Relaxed structures: Pm-3m CuAu3(111) on Fd-3m Si(111)

4 cells of CuAu3(111) on 9 of Si(111), with [1-10] along [10-1]; the film is strained by +1.9% and +1.9% in the plane and −1.8% along its normal. The learned potential PET-MAD placed the film on the substrate, for up to three pairs of terminations. DFT then relaxed up to 6 Å on each side of the interface, with the rest of the substrate held and the rest of the film rigid, and the same atoms of each slab alone.

The strained slab of Pm-3m CuAu3(111) alone (60 Au and 20 Cu atoms), relaxed in r2SCAN+rVV10:
80
Lattice="11.5209 0 0 -5.7604 9.9774 0 0 0 22.4" pbc="T T F"
Au -1.394 2.467 6.669
Au 1.426 2.464 6.673
Au 4.367 2.468 6.669
Au 7.186 2.47 6.673
Au 0.019 4.906 6.671
Au 5.775 4.909 6.669
Au -4.272 7.456 6.67
Au -1.453 7.453 6.673
Au 1.489 7.456 6.67
Au 4.307 7.458 6.673
Au -2.859 9.896 6.669
Au 2.895 9.898 6.669
Cu -2.856 4.947 6.834
Cu 2.899 4.947 6.835
Cu 0.018 9.929 6.834
Cu 5.779 9.934 6.835
Cu 0.007 3.285 8.942
Cu 5.767 3.288 8.942
Cu -2.874 8.277 8.941
Cu 2.889 8.278 8.943
Au 1.462 0.795 8.956
Au 4.321 0.798 8.961
Au 7.221 0.797 8.956
Au 10.08 0.797 8.961
Au 2.891 3.274 8.955
Au 8.652 3.274 8.955
Au -1.419 5.784 8.957
Au 1.44 5.786 8.961
Au 4.341 5.785 8.957
Au 7.2 5.785 8.96
Au 0.011 8.263 8.956
Au 5.772 8.263 8.955
Au 0.016 1.62 11.198
Cu 2.896 1.62 11.198
Au 5.776 1.62 11.198
Cu 8.657 1.62 11.198
Au -1.424 4.114 11.198
Au 1.456 4.114 11.198
Au 4.336 4.114 11.198
Au 7.216 4.114 11.198
Au -2.864 6.608 11.198
Cu 0.016 6.608 11.198
Au 2.896 6.608 11.198
Cu 5.776 6.608 11.198
Au -4.304 9.103 11.198
Au -1.424 9.103 11.198
Au 1.456 9.103 11.198
Au 4.336 9.103 11.198
Au 1.467 2.443 13.445
Au 4.325 2.448 13.444
Au 7.228 2.443 13.445
Au 10.086 2.448 13.444
Au 0.017 4.958 13.447
Au 5.778 4.958 13.447
Au -1.413 7.432 13.445
Au 1.445 7.437 13.444
Au 4.347 7.432 13.445
Au 7.206 7.437 13.444
Au -2.863 9.947 13.447
Au 2.897 9.947 13.447
Cu 2.881 4.945 13.472
Cu 8.642 4.945 13.472
Cu 0.001 9.934 13.472
Cu 5.762 9.934 13.472
Cu 0.018 3.282 15.596
Cu 5.778 3.282 15.596
Cu -2.862 8.27 15.596
Cu 2.898 8.27 15.596
Au 1.432 0.767 15.757
Au 4.367 0.78 15.762
Au 7.192 0.767 15.757
Au 10.128 0.78 15.762
Au 2.89 3.316 15.762
Au 8.65 3.316 15.762
Au -1.448 5.756 15.757
Au 1.487 5.769 15.762
Au 4.312 5.756 15.757
Au 7.247 5.769 15.762
Au 0.01 8.304 15.762
Au 5.77 8.304 15.762
